Relaxed point defects in Ga2S3 (Cc)

Each is one defect in a periodic cell, named by the atoms that it adds and removes. Nearby atoms may have rearranged, and its site needn't be the most stable one. Unless it was free, the lattice is the bulk crystal's, which may come from another functional.

P in place of one S atom (Ga20PS29, charge +1), loosely relaxed in HSE06:
50
Lattice="-7.5914 0 -6.0777 5.6302 -9.6921 0.0226 -9.2991 -3.2307 6.0098" pbc="T T T"
P -1.608 -9.524 -4.22
S -7.492 -5.935 -3.894
S -3.694 -6.014 -3.807
S -9.38 -2.708 -3.761
S -5.63 -9.185 -3.714
S -5.538 -2.896 -3.627
Ga -1.811 -7.275 -3.292
Ga -5.707 -6.935 -3.076
Ga -7.554 -3.932 -2.989
Ga -5.508 -0.644 -2.959
S -3.67 -10.278 -0.882
S -1.878 -7.138 -0.91
S -9.35 -6.921 -0.863
S -11.243 -10.099 -0.802
S -5.583 -7.022 -0.759
S 1.881 -6.988 -0.806
S -3.736 -3.813 -0.782
S -7.504 -10.15 -0.694
S -13.209 -6.867 -0.733
S -11.31 -3.752 -0.726
S -7.515 -3.767 -0.686
S 0.031 -3.735 -0.716
S -1.867 -0.556 -0.657
S 0.11 -10.31 -0.649
Ga -13.246 -9.157 -0.095
S -15.347 -3.433 -0.086
Ga -1.885 -9.292 -0.045
Ga -9.383 -8.943 -0.033
Ga -7.529 -5.993 -0.045
Ga -3.694 -5.888 -0.042
Ga -1.956 -2.792 -0.008
Ga -9.4 -2.599 0.008
Ga 1.907 -9.017 0.053
Ga -15.1 -5.827 0.132
Ga -13.133 -2.603 0.102
S -5.555 -9.113 2.191
S -11.16 -5.895 2.178
S -9.269 -9.155 2.26
S -1.752 -9.121 2.267
S -3.657 -5.951 2.311
S -7.42 -5.893 2.287
S -9.261 -2.652 2.326
S -7.307 -12.351 2.417
S -5.657 -2.762 2.39
Ga -3.739 -10.091 2.948
Ga -5.573 -7.071 3.009
Ga -9.383 -6.924 2.954
Ga -11.101 -3.876 3.041
Ga -3.761 -3.718 2.985
Ga 0.058 -10.346 3.059

P in place of one S atom (Ga20PS29, atomic moments summing to 0.5 μB), relaxed in HSE06:
50
Lattice="-7.5914 0 -6.0777 5.6302 -9.6921 0.0226 -9.2991 -3.2307 6.0098" pbc="T T T"
P -2.004 -9.259 -3.9
S -7.505 -5.924 -3.85
S -9.349 -2.701 -3.782
S -5.637 -9.139 -3.707
S -3.738 -5.869 -3.737
S -5.596 -2.749 -3.682
Ga -5.694 -6.893 -3.063
Ga -5.715 -0.476 -3.065
Ga -1.915 -7.146 -3.014
Ga -7.508 -3.89 -3.013
S -3.638 -10.251 -0.87
S -9.331 -7.025 -0.833
S 1.939 -7.029 -0.79
S -11.2 -3.77 -0.763
S -3.714 -3.8 -0.795
S 0.079 -10.255 -0.704
S -11.205 -10.23 -0.742
S -7.484 -10.248 -0.685
S -13.123 -7.009 -0.72
S -5.57 -7.016 -0.739
S -1.856 -7.016 -0.681
S -15.03 -3.76 -0.726
S -7.486 -3.792 -0.694
S 0.064 -3.788 -0.713
S -1.857 -0.572 -0.686
Ga -13.18 -9.243 -0.036
Ga -1.872 -9.244 -0.004
Ga -9.356 -9.05 0.022
Ga -7.535 -6.026 -0.041
Ga -14.995 -5.842 0.021
Ga -3.728 -5.839 0.034
Ga -13.163 -2.79 -0.049
Ga -1.908 -2.806 -0.026
Ga -9.352 -2.584 -0.005
Ga 1.908 -9.063 0.051
S -5.511 -9.131 2.186
S -11.142 -5.905 2.16
S -5.541 -2.684 2.229
S -7.395 -12.389 2.292
S -9.319 -9.152 2.33
S -1.759 -9.147 2.316
S -7.392 -5.912 2.283
S -9.308 -2.672 2.312
S -3.678 -5.918 2.352
Ga -3.735 -10.136 3.008
Ga -5.563 -7.105 3.043
Ga -9.363 -6.913 2.976
Ga -11.192 -3.879 3.013
Ga -3.733 -3.68 2.99
Ga 0.077 -10.336 3.077

P in place of one S atom (Ga20PS29, charge -1), relaxed in HSE06:
50
Lattice="-7.5914 0 -6.0777 5.6302 -9.6921 0.0226 -9.2991 -3.2307 6.0098" pbc="T T T"
P -1.993 -9.198 -4.024
S -7.513 -5.91 -3.823
S -9.351 -2.684 -3.766
S -5.645 -9.129 -3.688
S -3.736 -5.856 -3.73
S -5.609 -2.7 -3.689
Ga -5.682 -6.878 -3.071
Ga -5.837 -0.384 -3.099
Ga -1.941 -7.238 -3.022
Ga -7.496 -3.859 -3.019
S -14.885 -3.866 -0.941
S -3.705 -10.259 -0.794
S -11.204 -10.246 -0.76
S -9.326 -7.055 -0.831
S 1.937 -7.041 -0.774
S -3.708 -3.801 -0.785
S -7.505 -10.265 -0.678
S 0.056 -10.237 -0.711
S -13.131 -7.048 -0.71
S -5.567 -7.003 -0.741
S -1.858 -7.01 -0.659
S -11.191 -3.769 -0.749
S -7.492 -3.795 -0.691
S 0.056 -3.775 -0.712
S -1.874 -0.568 -0.683
Ga -13.168 -9.276 -0.02
Ga -1.899 -9.243 -0.029
Ga -7.54 -6.034 -0.046
Ga -14.992 -5.841 0.024
Ga -3.716 -5.842 0.046
Ga -13.18 -2.809 -0.029
Ga -1.91 -2.793 -0.009
Ga -9.355 -2.59 0.031
Ga -9.371 -9.074 0.061
Ga 1.881 -9.076 0.069
S -5.523 -9.115 2.181
S -11.136 -5.89 2.159
S -5.502 -2.645 2.192
S -7.403 -12.399 2.288
S -1.77 -9.143 2.306
S -7.391 -5.9 2.275
S -9.306 -2.67 2.344
S -9.333 -9.126 2.352
S -3.694 -5.903 2.367
Ga -3.744 -10.115 3.009
Ga -9.362 -6.911 2.969
Ga -11.209 -3.866 3.015
Ga -3.731 -3.663 3.014
Ga 0.063 -10.314 3.084
Ga -5.576 -7.099 3.059
